Relaxed point defects in BaSc2Se4 (Pnma)

Each is one defect in a periodic cell, named by the atoms that it adds and removes. Nearby atoms may have rearranged, and its site needn't be the most stable one. Unless it was free, the lattice is the bulk crystal's, which may come from another functional.

Se in place of one Sc atom (Ba24Sc47Se97, charge +1), relaxed in r2SCAN+rVV10:
168
Lattice="-12.4106 -11.9694 0 12.4106 -11.9694 0 0 -11.9694 14.4862" pbc="T T T"
Se -4.711 -18.959 0.332
Se -4.707 -14.979 0.327
Se 7.699 -14.955 0.332
Se 7.707 -10.974 0.335
Se -4.708 -6.967 0.329
Se -4.771 -10.973 0.408
Se -1.013 -22.941 1.084
Se -1.023 -18.952 1.079
Se -1.022 -14.967 1.08
Se -1.051 -10.97 1.077
Se -1.022 -6.974 1.079
Se -1.021 -2.991 1.079
Sc 5.227 -18.896 1.393
Sc -7.18 -15.014 1.394
Sc 5.237 -14.95 1.426
Sc 5.241 -10.972 1.419
Sc 5.238 -6.995 1.424
Se -7.083 -10.971 1.484
Sc 0.765 -20.937 1.559
Sc 0.76 -16.954 1.561
Sc -11.644 -12.971 1.559
Sc 0.755 -12.965 1.558
Sc 0.756 -8.971 1.559
Sc 0.762 -4.982 1.561
Se 2.531 -22.94 2.208
Se 2.551 -18.945 2.161
Se -9.858 -14.965 2.161
Se 2.547 -14.957 2.16
Se 2.541 -10.97 2.153
Se 2.548 -6.984 2.16
Ba -3.231 -20.946 2.428
Ba -3.232 -16.969 2.431
Ba 9.179 -16.946 2.431
Ba -3.203 -12.997 2.447
Ba 9.181 -12.968 2.429
Ba -3.203 -8.947 2.447
Se -6.52 -16.953 3.129
Se 5.89 -16.961 3.131
Se -6.532 -12.96 3.101
Se 5.888 -12.965 3.131
Se -6.533 -8.982 3.101
Se 5.888 -8.979 3.131
Se -0.32 -24.938 4.106
Se -0.321 -20.947 4.105
Se -0.316 -16.957 4.107
Se -0.309 -12.965 4.108
Se -0.309 -8.98 4.108
Se -0.315 -4.988 4.107
Ba 2.954 -24.939 4.823
Ba 2.953 -20.943 4.823
Ba -9.44 -16.952 4.808
Ba 2.969 -16.959 4.808
Ba 2.971 -12.966 4.806
Ba 2.973 -8.978 4.806
Se -3.661 -22.943 5.077
Se -3.661 -18.955 5.076
Se 8.745 -18.963 5.076
Se -3.666 -14.953 5.076
Se 8.75 -14.962 5.076
Se -3.652 -10.971 5.066
Sc -5.449 -20.952 5.68
Sc 6.985 -20.971 5.721
Sc -5.442 -16.964 5.677
Sc 6.969 -16.954 5.678
Sc 6.962 -12.967 5.68
Sc -5.424 -12.942 5.722
Sc -0.967 -26.933 5.812
Sc -0.969 -22.943 5.814
Sc -0.967 -18.952 5.813
Sc -0.96 -14.962 5.814
Sc -0.949 -10.974 5.821
Sc -0.96 -6.984 5.814
Se 5.196 -18.973 6.127
Se -7.231 -18.949 6.149
Se 5.179 -14.967 6.149
Se -7.212 -14.94 6.126
Se 5.181 -22.942 6.156
Se 5.18 -10.974 6.16
Se 1.493 -26.935 6.908
Se 1.492 -22.942 6.911
Se -10.914 -18.951 6.907
Se 1.493 -18.947 6.909
Se 1.496 -14.963 6.908
Se 1.506 -10.972 6.908
Se -1.496 -24.939 7.579
Se -1.496 -20.946 7.579
Se -1.492 -16.955 7.576
Se 10.919 -16.96 7.575
Se -1.489 -12.968 7.579
Se -1.489 -8.978 7.578
Se -5.173 -24.94 8.325
Se -5.174 -20.94 8.324
Se 7.243 -20.947 8.34
Se -5.176 -16.952 8.321
Se 7.235 -16.958 8.321
Se -5.167 -12.964 8.34
Sc 0.968 -28.926 8.669
Sc 0.965 -24.938 8.669
Sc 0.965 -20.944 8.669
Sc 0.968 -16.956 8.67
Sc 0.975 -12.965 8.669
Sc 0.975 -8.979 8.67
Sc -6.948 -22.939 8.802
Sc 5.453 -22.939 8.805
Sc -6.963 -18.948 8.786
Sc 5.453 -18.948 8.792
Sc -6.958 -14.959 8.792
Sc 5.448 -14.96 8.786
Se 3.667 -24.933 9.393
Se -8.74 -20.946 9.408
Se 3.668 -20.947 9.392
Se -8.746 -16.955 9.398
Se 3.665 -16.956 9.398
Se 3.671 -12.965 9.407
Ba -2.968 -26.935 9.674
Ba -2.969 -22.943 9.674
Ba -2.969 -18.948 9.674
Ba 9.45 -18.948 9.678
Ba -2.96 -14.967 9.679
Ba -2.952 -10.973 9.686
Se 0.323 -30.921 10.374
Se 0.312 -26.929 10.378
Se 0.317 -22.941 10.378
Se 0.312 -18.955 10.378
Se 0.323 -14.961 10.374
Se 0.328 -10.972 10.377
Se -5.9 -26.944 11.349
Se 6.527 -26.924 11.341
Se 6.528 -22.941 11.342
Se 6.528 -18.962 11.34
Se -5.899 -18.939 11.349
Se -5.874 -22.941 11.359
Ba 3.237 -26.929 12.037
Ba 3.241 -22.941 12.05
Ba -9.18 -18.953 12.044
Ba 3.239 -18.954 12.037
Ba 3.231 -14.96 12.043
Ba -9.167 -22.941 12.055
Se -2.536 -28.927 12.32
Se -2.551 -24.928 12.347
Se -2.55 -20.96 12.347
Se 9.876 -20.949 12.327
Se -2.536 -16.959 12.32
Se -2.534 -12.969 12.328
Sc -0.744 -30.927 12.923
Sc -0.742 -26.942 12.927
Sc -0.737 -22.945 12.925
Sc 11.67 -22.946 12.927
Sc -0.742 -18.948 12.927
Sc -0.743 -14.963 12.923
Sc -5.224 -24.984 13.017
Sc -5.222 -20.899 13.019
Sc -5.221 -28.948 13.051
Sc 7.18 -24.931 13.053
Sc 7.181 -20.954 13.054
Sc -5.221 -16.937 13.052
Se 1.044 -32.916 13.403
Se 1.038 -28.927 13.401
Se 1.035 -24.938 13.402
Se 1.034 -20.947 13.402
Se 1.039 -16.958 13.402
Se 1.044 -12.97 13.403
Se 4.713 -28.914 14.128
Se 4.714 -24.939 14.144
Se 4.714 -20.945 14.143
Se 4.715 -16.967 14.129
Se -7.653 -24.908 14.184
Se -7.652 -20.973 14.184
